Relaxed structures from a DFT study of the Ni vacancy on Si-terminated fluorite NiSi2(111)

They can include metastable forms and reference structures, such as a clean host or a free molecule. Learned potentials proposed many of the starting structures, and made any amorphous part.

A slab (Ni26Si54), relaxed in r2SCAN with the first 27 atoms held:
80
Lattice="11.4256 0 0 5.7128 9.8949 0 0 0 23" pbc="T T F"
Si 0 0 6.5
Si 3.808 0 6.5
Si 7.617 0 6.5
Si 1.904 3.298 6.5
Si 5.713 3.298 6.5
Si 9.521 3.298 6.5
Si 3.808 6.597 6.5
Si 7.617 6.597 6.5
Si 11.426 6.597 6.5
Ni 3.809 2.199 7.277
Ni 7.617 2.199 7.277
Ni 11.426 2.199 7.277
Ni 5.713 5.497 7.277
Ni 9.521 5.497 7.277
Ni 13.33 5.497 7.277
Ni 7.617 8.796 7.277
Ni 11.426 8.796 7.277
Ni 15.234 8.796 7.277
Si 1.904 1.099 8.055
Si 5.713 1.099 8.055
Si 9.521 1.099 8.055
Si 3.808 4.398 8.055
Si 7.617 4.398 8.055
Si 11.426 4.398 8.055
Si 5.713 7.696 8.055
Si 9.521 7.696 8.055
Si 13.33 7.696 8.055
Si 3.802 2.195 9.581
Si 7.624 2.195 9.581
Si 11.426 2.197 9.576
Si 5.713 5.505 9.581
Si 9.522 5.497 9.581
Si 13.329 5.497 9.581
Si 7.616 8.796 9.576
Si 11.426 8.795 9.581
Si 15.235 8.796 9.576
Ni 1.89 1.091 10.393
Ni 5.713 1.099 10.373
Ni 9.535 1.091 10.393
Ni 3.808 4.398 10.373
Ni 7.618 4.398 10.373
Ni 11.426 4.4 10.382
Ni 5.713 7.711 10.393
Ni 9.524 7.694 10.382
Ni 13.327 7.694 10.382
Si 3.807 0.003 11.15
Si 7.619 0.003 11.149
Si 1.906 3.295 11.149
Si 5.713 3.298 11.141
Si 9.52 3.295 11.149
Si 3.812 6.596 11.15
Si 7.614 6.596 11.15
Si 11.426 6.596 11.158
Si 0 0 11.284
Si 5.713 1.104 12.726
Si 3.812 4.395 12.726
Si 7.613 4.395 12.726
Si 1.804 1.041 12.776
Si 9.622 1.042 12.776
Si 11.426 4.385 12.753
Si 9.511 7.702 12.753
Si 13.341 7.702 12.753
Si 5.713 7.811 12.776
Ni 3.798 0.009 13.431
Ni 7.628 0.009 13.431
Ni 1.907 3.284 13.431
Ni 5.713 3.298 13.429
Ni 9.519 3.284 13.431
Ni 3.822 6.601 13.431
Ni 7.604 6.602 13.431
Ni 11.426 6.596 13.443
Si 11.426 2.147 14.143
Si 3.82 2.205 14.123
Si 7.606 2.205 14.123
Si 5.713 5.484 14.123
Si 9.518 5.495 14.146
Si 13.334 5.495 14.145
Si 7.573 8.821 14.144
Si 11.426 8.8 14.146
Si 15.279 8.821 14.144

A slab (Ni26Si54), relaxed in r2SCAN with the first 27 atoms held:
80
Lattice="11.4256 0 0 5.7128 9.8949 0 0 0 23" pbc="T T F"
Si 0 0 6.5
Si 3.808 0 6.5
Si 7.617 0 6.5
Si 1.904 3.298 6.5
Si 5.713 3.298 6.5
Si 9.521 3.298 6.5
Si 3.808 6.597 6.5
Si 7.617 6.597 6.5
Si 11.426 6.597 6.5
Ni 3.809 2.199 7.277
Ni 7.617 2.199 7.277
Ni 11.426 2.199 7.277
Ni 5.713 5.497 7.277
Ni 9.521 5.497 7.277
Ni 13.33 5.497 7.277
Ni 7.617 8.796 7.277
Ni 11.426 8.796 7.277
Ni 15.234 8.796 7.277
Si 1.904 1.099 8.055
Si 5.713 1.099 8.055
Si 9.521 1.099 8.055
Si 3.808 4.398 8.055
Si 7.617 4.398 8.055
Si 11.426 4.398 8.055
Si 5.713 7.696 8.055
Si 9.521 7.696 8.055
Si 13.33 7.696 8.055
Si 3.801 2.199 9.584
Si 7.62 2.197 9.579
Si 11.421 2.205 9.575
Si 5.709 5.503 9.584
Si 9.517 5.499 9.576
Si 13.325 5.5 9.586
Si 7.619 8.794 9.588
Si 11.421 8.798 9.577
Si 15.226 8.796 9.575
Ni 1.89 1.106 10.388
Ni 5.712 1.105 10.373
Ni 9.529 1.095 10.406
Ni 3.807 4.398 10.383
Ni 7.612 4.395 10.372
Ni 11.42 4.403 10.384
Ni 5.699 7.704 10.388
Ni 9.525 7.694 10.364
Ni 13.322 7.698 10.384
Si 7.608 0.001 11.158
Si 5.711 3.299 11.171
Si 9.516 3.305 11.158
Si 13.329 3.305 11.161
Si 7.63 6.608 11.155
Si 11.403 6.61 11.177
Si 15.227 6.593 11.16
Si 5.724 9.888 11.178
Si 9.518 9.878 11.155
Si 5.748 1.114 12.732
Si 7.622 4.361 12.732
Si 11.416 4.413 12.731
Si 13.312 7.697 12.731
Si 1.973 1.111 12.755
Si 9.537 1.091 12.76
Si 3.807 4.399 12.755
Si 5.737 7.632 12.754
Si 9.48 7.72 12.794
Ni 3.879 0.04 13.388
Ni 7.642 0 13.449
Ni 9.534 3.278 13.449
Ni 13.316 3.301 13.443
Ni 7.618 6.517 13.388
Ni 11.436 6.591 13.444
Ni 15.225 6.608 13.443
Ni 5.705 3.303 13.462
Si 5.8 9.845 13.723
Si 13.323 5.501 14.144
Si 3.814 2.179 14.174
Si 7.598 2.21 14.184
Si 5.733 5.502 14.174
Si 9.516 5.511 14.153
Si 11.412 8.793 14.153
Si 11.435 2.328 14.325
Si 15.128 8.723 14.326

A slab (Ni26Si54), relaxed in r2SCAN with the first 27 atoms held:
80
Lattice="11.4256 0 0 5.7128 9.8949 0 0 0 23" pbc="T T F"
Si 0 0 6.5
Si 3.808 0 6.5
Si 7.617 0 6.5
Si 1.904 3.298 6.5
Si 5.713 3.298 6.5
Si 9.521 3.298 6.5
Si 3.808 6.597 6.5
Si 7.617 6.597 6.5
Si 11.426 6.597 6.5
Ni 3.809 2.199 7.277
Ni 7.617 2.199 7.277
Ni 11.426 2.199 7.277
Ni 5.713 5.497 7.277
Ni 9.521 5.497 7.277
Ni 13.33 5.497 7.277
Ni 7.617 8.796 7.277
Ni 11.426 8.796 7.277
Ni 15.234 8.796 7.277
Si 1.904 1.099 8.055
Si 5.713 1.099 8.055
Si 9.521 1.099 8.055
Si 3.808 4.398 8.055
Si 7.617 4.398 8.055
Si 11.426 4.398 8.055
Si 5.713 7.696 8.055
Si 9.521 7.696 8.055
Si 13.33 7.696 8.055
Si 3.819 2.198 9.57
Si 7.631 2.193 9.594
Si 11.439 2.191 9.566
Si 5.692 5.509 9.594
Si 9.533 5.488 9.594
Si 13.323 5.491 9.58
Si 7.623 8.786 9.57
Si 11.412 8.803 9.597
Si 15.236 8.805 9.58
Ni 1.929 1.085 10.237
Ni 5.723 1.096 10.385
Ni 9.563 1.087 10.416
Ni 3.77 4.389 10.411
Ni 7.602 4.406 10.37
Ni 11.457 4.369 10.415
Ni 5.701 7.733 10.41
Ni 9.529 7.689 10.385
Ni 13.327 7.698 10.372
Si 5.695 3.296 11.145
Si 9.509 3.306 11.146
Si 7.61 6.612 11.144
Si 3.75 0.034 11.217
Si 11.435 6.589 11.156
Si 15.225 6.602 11.17
Si 13.341 9.891 11.156
Si 0.121 0.099 11.33
Si 1.878 3.145 11.33
Ni 1.913 1.095 12.609
Si 5.756 1.082 12.737
Si 3.696 4.413 12.75
Si 7.506 4.462 12.728
Si 9.557 7.667 12.736
Si 13.319 7.702 12.736
Si 5.644 7.786 12.748
Si 9.509 1.183 12.768
Si 11.347 4.368 12.768
Ni 7.674 0.003 13.438
Ni 5.582 3.307 13.429
Ni 9.367 3.388 13.386
Ni 11.451 6.547 13.438
Ni 7.544 6.706 13.429
Ni 15.205 6.614 13.478
Ni 9.647 9.823 13.481
Si 11.543 0.676 14.032
Si 3.675 2.111 14.021
Si 12.806 2.862 14.029
Si 7.626 8.956 14.02
Si 7.541 2.228 14.148
Si 5.687 5.512 14.138
Si 9.458 5.549 14.148
Si 13.308 5.43 14.172
Si 11.486 8.761 14.177
Si 15.285 8.85 14.171

A slab (Ni26Si54), relaxed in r2SCAN with the first 27 atoms held:
80
Lattice="11.4256 0 0 5.7128 9.8949 0 0 0 23" pbc="T T F"
Si 0 0 6.5
Si 3.808 0 6.5
Si 7.617 0 6.5
Si 1.904 3.298 6.5
Si 5.713 3.298 6.5
Si 9.521 3.298 6.5
Si 3.808 6.597 6.5
Si 7.617 6.597 6.5
Si 11.426 6.597 6.5
Ni 3.809 2.199 7.277
Ni 7.617 2.199 7.277
Ni 11.426 2.199 7.277
Ni 5.713 5.497 7.277
Ni 9.521 5.497 7.277
Ni 13.33 5.497 7.277
Ni 7.617 8.796 7.277
Ni 11.426 8.796 7.277
Ni 15.234 8.796 7.277
Si 1.904 1.099 8.055
Si 5.713 1.099 8.055
Si 9.521 1.099 8.055
Si 3.808 4.398 8.055
Si 7.617 4.398 8.055
Si 11.426 4.398 8.055
Si 5.713 7.696 8.055
Si 9.521 7.696 8.055
Si 13.33 7.696 8.055
Si 3.823 2.194 9.572
Si 7.627 2.192 9.588
Si 11.432 2.195 9.571
Si 5.696 5.506 9.594
Si 9.532 5.492 9.588
Si 13.328 5.487 9.579
Si 7.628 8.784 9.572
Si 11.411 8.804 9.593
Si 15.242 8.801 9.579
Ni 1.932 1.082 10.262
Ni 5.717 1.095 10.391
Ni 9.551 1.086 10.405
Ni 3.783 4.387 10.409
Ni 7.607 4.403 10.367
Ni 11.452 4.378 10.405
Ni 5.709 7.722 10.408
Ni 9.527 7.693 10.391
Ni 13.327 7.697 10.368
Si 9.514 3.302 11.145
Si 0.105 0.069 11.221
Si 1.896 3.171 11.221
Si 5.702 3.296 11.156
Si 7.614 6.607 11.156
Si 11.434 6.586 11.159
Si 15.227 6.6 11.155
Si 13.343 9.892 11.159
Si 3.747 0.035 11.252
Ni 1.908 1.099 12.699
Si 5.76 1.087 12.733
Si 7.513 4.458 12.729
Si 9.556 7.662 12.733
Si 13.322 7.701 12.708
Si 9.469 1.193 12.764
Si 3.729 4.412 12.754
Si 11.318 4.398 12.763
Si 5.661 7.757 12.753
Ni 5.611 3.302 13.439
Ni 9.371 3.386 13.381
Ni 11.45 6.567 13.443
Ni 7.563 6.683 13.439
Ni 13.369 9.888 13.443
Ni 15.213 6.609 13.453
Ni 9.666 9.812 13.515
Si 11.456 0.219 13.703
Si 13.154 3.163 13.703
Si 3.812 2.05 14.158
Si 7.566 2.223 14.165
Si 5.7 5.505 14.173
Si 9.475 5.53 14.164
Si 11.505 8.75 14.174
Si 7.749 8.867 14.16
Si 13.323 5.536 14.255
Si 15.198 8.782 14.255

A slab (Ni26Si54), relaxed in r2SCAN with the first 27 atoms held:
80
Lattice="11.4256 0 0 5.7128 9.8949 0 0 0 23" pbc="T T F"
Si 0 0 6.5
Si 3.808 0 6.5
Si 7.617 0 6.5
Si 1.904 3.298 6.5
Si 5.713 3.298 6.5
Si 9.521 3.298 6.5
Si 3.808 6.597 6.5
Si 7.617 6.597 6.5
Si 11.426 6.597 6.5
Ni 3.809 2.199 7.277
Ni 7.617 2.199 7.277
Ni 11.426 2.199 7.277
Ni 5.713 5.497 7.277
Ni 9.521 5.497 7.277
Ni 13.33 5.497 7.277
Ni 7.617 8.796 7.277
Ni 11.426 8.796 7.277
Ni 15.234 8.796 7.277
Si 1.904 1.099 8.055
Si 5.713 1.099 8.055
Si 9.521 1.099 8.055
Si 3.808 4.398 8.055
Si 7.617 4.398 8.055
Si 11.426 4.398 8.055
Si 5.713 7.696 8.055
Si 9.521 7.696 8.055
Si 13.33 7.696 8.055
Si 3.801 2.194 9.596
Si 7.621 2.192 9.582
Si 11.444 2.199 9.586
Si 5.709 5.503 9.582
Si 9.52 5.496 9.577
Si 13.33 5.477 9.59
Si 7.627 8.81 9.586
Si 11.408 8.805 9.59
Si 15.243 8.8 9.587
Ni 1.909 1.102 10.317
Ni 5.718 1.093 10.376
Ni 9.536 1.095 10.398
Ni 3.805 4.405 10.376
Ni 7.612 4.394 10.379
Ni 11.423 4.399 10.377
Ni 5.716 7.71 10.398
Ni 9.521 7.692 10.377
Ni 13.33 7.696 10.374
Si 5.698 3.29 11.146
Si 11.43 6.599 11.146
Si 15.227 6.593 11.146
Si 13.324 9.89 11.146
Si 0.077 0.044 11.199
Si 3.747 0.037 11.229
Si 1.906 3.225 11.229
Si 9.516 3.307 11.153
Si 7.622 6.587 11.153
Si 5.725 1.075 12.733
Si 9.488 1.124 12.729
Si 3.793 4.42 12.733
Si 7.588 4.381 12.744
Si 11.416 4.407 12.708
Si 5.718 7.655 12.729
Si 9.525 7.683 12.708
Si 13.318 7.689 12.729
Ni 5.664 3.27 13.419
Ni 11.417 6.591 13.438
Ni 15.239 6.636 13.442
Ni 13.367 9.879 13.442
Ni 9.501 3.289 13.458
Ni 13.311 3.391 13.49
Ni 7.599 6.584 13.458
Ni 9.593 9.832 13.491
Si 0.174 0.1 13.652
Si 3.696 2.134 13.939
Si 9.521 5.497 14.134
Si 7.561 2.193 14.176
Si 5.68 5.451 14.176
Si 13.339 5.537 14.164
Si 11.466 8.783 14.164
Si 15.263 8.812 14.23
Si 11.443 2.388 14.251
Si 7.79 8.716 14.251

A slab (Ni26Si54), relaxed in r2SCAN with the first 27 atoms held:
80
Lattice="11.4256 0 0 5.7128 9.8949 0 0 0 23" pbc="T T F"
Si 0 0 6.5
Si 3.808 0 6.5
Si 7.617 0 6.5
Si 1.904 3.298 6.5
Si 5.713 3.298 6.5
Si 9.521 3.298 6.5
Si 3.808 6.597 6.5
Si 7.617 6.597 6.5
Si 11.426 6.597 6.5
Ni 3.809 2.199 7.277
Ni 7.617 2.199 7.277
Ni 11.426 2.199 7.277
Ni 5.713 5.497 7.277
Ni 9.521 5.497 7.277
Ni 13.33 5.497 7.277
Ni 7.617 8.796 7.277
Ni 11.426 8.796 7.277
Ni 15.234 8.796 7.277
Si 1.904 1.099 8.055
Si 5.713 1.099 8.055
Si 9.521 1.099 8.055
Si 3.808 4.398 8.055
Si 7.617 4.398 8.055
Si 11.426 4.398 8.055
Si 5.713 7.696 8.055
Si 9.521 7.696 8.055
Si 13.33 7.696 8.055
Si 3.776 2.18 9.616
Si 7.611 2.198 9.579
Si 11.432 2.198 9.589
Si 5.709 5.491 9.579
Si 9.53 5.502 9.585
Si 13.335 5.48 9.601
Si 7.621 8.8 9.589
Si 11.414 8.808 9.6
Si 15.258 8.808 9.593
Ni 1.87 1.079 10.332
Ni 5.709 1.099 10.378
Ni 9.509 1.109 10.356
Ni 3.807 4.394 10.377
Ni 7.62 4.399 10.376
Ni 11.43 4.402 10.38
Ni 5.715 7.679 10.356
Ni 9.528 7.697 10.38
Ni 13.334 7.698 10.367
Si 3.742 0.033 11.234
Si 7.623 0.008 11.151
Si 1.899 3.223 11.234
Si 5.707 3.295 11.161
Si 9.525 3.303 11.161
Si 3.819 6.598 11.151
Si 7.624 6.596 11.161
Si 11.439 6.604 11.169
Si 0.036 0.021 11.277
Si 5.768 1.085 12.744
Si 9.699 1.091 12.71
Si 7.637 4.409 12.744
Si 11.452 4.439 12.748
Si 3.824 4.451 12.744
Si 9.57 7.698 12.748
Si 13.368 7.718 12.736
Si 5.795 7.854 12.71
Ni 7.754 0.017 13.441
Ni 5.706 3.294 13.444
Ni 3.892 6.706 13.441
Ni 9.564 3.302 13.451
Ni 13.34 3.406 13.481
Ni 7.642 6.632 13.45
Ni 11.48 6.627 13.457
Ni 9.62 9.849 13.481
Si 3.696 2.134 13.951
Si 11.558 2.102 14.075
Si 7.645 2.218 14.131
Si 5.744 5.511 14.131
Si 7.599 8.958 14.076
Si 9.559 5.519 14.166
Si 13.406 5.562 14.177
Si 11.52 8.828 14.177
Si 15.447 8.918 14.176
Si 0.162 0.093 15.36

A slab (Ni26Si54), relaxed in r2SCAN with the first 27 atoms held:
80
Lattice="11.4256 0 0 5.7128 9.8949 0 0 0 23" pbc="T T F"
Si 0 0 6.5
Si 3.808 0 6.5
Si 7.617 0 6.5
Si 1.904 3.298 6.5
Si 5.713 3.298 6.5
Si 9.521 3.298 6.5
Si 3.808 6.597 6.5
Si 7.617 6.597 6.5
Si 11.426 6.597 6.5
Ni 3.809 2.199 7.277
Ni 7.617 2.199 7.277
Ni 11.426 2.199 7.277
Ni 5.713 5.497 7.277
Ni 9.521 5.497 7.277
Ni 13.33 5.497 7.277
Ni 7.617 8.796 7.277
Ni 11.426 8.796 7.277
Ni 15.234 8.796 7.277
Si 1.904 1.099 8.055
Si 5.713 1.099 8.055
Si 9.521 1.099 8.055
Si 3.808 4.398 8.055
Si 7.617 4.398 8.055
Si 11.426 4.398 8.055
Si 5.713 7.696 8.055
Si 9.521 7.696 8.055
Si 13.33 7.696 8.055
Si 3.804 2.183 9.589
Si 7.622 2.196 9.582
Si 11.44 2.191 9.592
Si 5.694 5.508 9.58
Si 9.526 5.494 9.582
Si 13.329 5.478 9.584
Si 7.629 8.808 9.589
Si 11.412 8.803 9.595
Si 15.251 8.806 9.584
Ni 1.917 1.092 10.321
Ni 7.592 4.412 10.344
Ni 5.721 1.094 10.379
Ni 9.533 1.092 10.398
Ni 3.796 4.388 10.393
Ni 11.438 4.392 10.398
Ni 5.715 7.712 10.393
Ni 9.53 7.691 10.379
Ni 13.336 7.692 10.365
Si 5.709 3.291 11.145
Si 9.488 3.318 11.124
Si 3.812 6.595 11.132
Si 7.622 6.603 11.145
Si 11.437 6.593 11.144
Si 13.339 9.886 11.144
Si 0.071 0.047 11.22
Si 3.751 0.033 11.246
Si 1.899 3.213 11.219
Si 5.758 1.077 12.713
Si 3.787 4.396 12.736
Si 7.503 4.463 12.693
Si 5.703 7.716 12.736
Si 9.563 7.668 12.713
Si 13.343 7.689 12.707
Si 9.518 1.189 12.764
Si 11.346 4.356 12.764
Ni 5.655 3.294 13.441
Ni 9.322 3.413 13.371
Ni 11.469 6.546 13.431
Ni 3.809 6.596 13.423
Ni 7.592 6.649 13.441
Ni 13.395 9.883 13.431
Ni 9.667 9.811 13.509
Si 0.196 0.12 13.734
Si 1.899 3.068 13.733
Ni 11.313 2.264 13.759
Si 7.578 2.202 14.138
Si 9.499 5.529 14.138
Si 11.524 8.739 14.149
Si 3.956 2.043 14.232
Si 5.713 5.497 14.183
Si 13.359 5.474 14.197
Si 7.826 8.745 14.232
Si 15.269 8.782 14.198

A slab (Ni26Si54), relaxed in r2SCAN with the first 27 atoms held:
80
Lattice="11.4256 0 0 5.7128 9.8949 0 0 0 23" pbc="T T F"
Si 0 0 6.5
Si 3.808 0 6.5
Si 7.617 0 6.5
Si 1.904 3.298 6.5
Si 5.713 3.298 6.5
Si 9.521 3.298 6.5
Si 3.808 6.597 6.5
Si 7.617 6.597 6.5
Si 11.426 6.597 6.5
Ni 3.809 2.199 7.277
Ni 7.617 2.199 7.277
Ni 11.426 2.199 7.277
Ni 5.713 5.497 7.277
Ni 9.521 5.497 7.277
Ni 13.33 5.497 7.277
Ni 7.617 8.796 7.277
Ni 11.426 8.796 7.277
Ni 15.234 8.796 7.277
Si 1.904 1.099 8.055
Si 5.713 1.099 8.055
Si 9.521 1.099 8.055
Si 3.808 4.398 8.055
Si 7.617 4.398 8.055
Si 11.426 4.398 8.055
Si 5.713 7.696 8.055
Si 9.521 7.696 8.055
Si 13.33 7.696 8.055
Si 3.8 2.195 9.578
Si 7.618 2.186 9.585
Si 11.434 2.201 9.578
Si 5.708 5.499 9.586
Si 9.514 5.505 9.579
Si 13.328 5.502 9.584
Si 7.616 8.798 9.589
Si 11.415 8.801 9.572
Si 15.23 8.797 9.576
Ni 1.902 1.1 10.416
Ni 5.701 1.1 10.37
Ni 9.542 1.091 10.405
Ni 3.804 4.397 10.381
Ni 7.612 4.383 10.35
Ni 11.423 4.407 10.366
Ni 5.692 7.699 10.393
Ni 9.521 7.709 10.386
Ni 13.323 7.7 10.37
Si 7.604 0.009 11.136
Si 5.712 3.29 11.147
Si 9.518 3.308 11.134
Si 7.62 6.579 11.13
Si 11.41 6.609 11.15
Si 13.323 3.305 11.151
Si 15.223 6.594 11.154
Si 5.737 9.879 11.227
Si 9.528 9.881 11.294
Si 7.617 4.35 12.701
Si 11.405 4.435 12.698
Si 13.286 7.709 12.717
Si 5.593 1.038 12.756
Si 2.085 1.094 12.804
Si 9.549 1.09 12.754
Si 3.801 4.404 12.755
Si 5.746 7.688 12.781
Si 9.463 7.797 12.823
Ni 7.61 0.018 13.414
Ni 5.698 3.274 13.427
Ni 9.529 3.288 13.423
Ni 13.302 3.32 13.43
Ni 7.618 6.492 13.375
Ni 11.407 6.618 13.427
Ni 15.222 6.628 13.438
Ni 7.532 8.905 13.557
Si 11.421 0.048 14.076
Si 7.614 2.217 14.135
Si 5.718 5.492 14.14
Si 9.513 5.497 14.12
Si 13.314 5.524 14.139
Si 11.356 8.848 14.121
Si 3.818 2.184 14.172
Si 11.41 2.393 14.304
Si 15.094 8.745 14.285
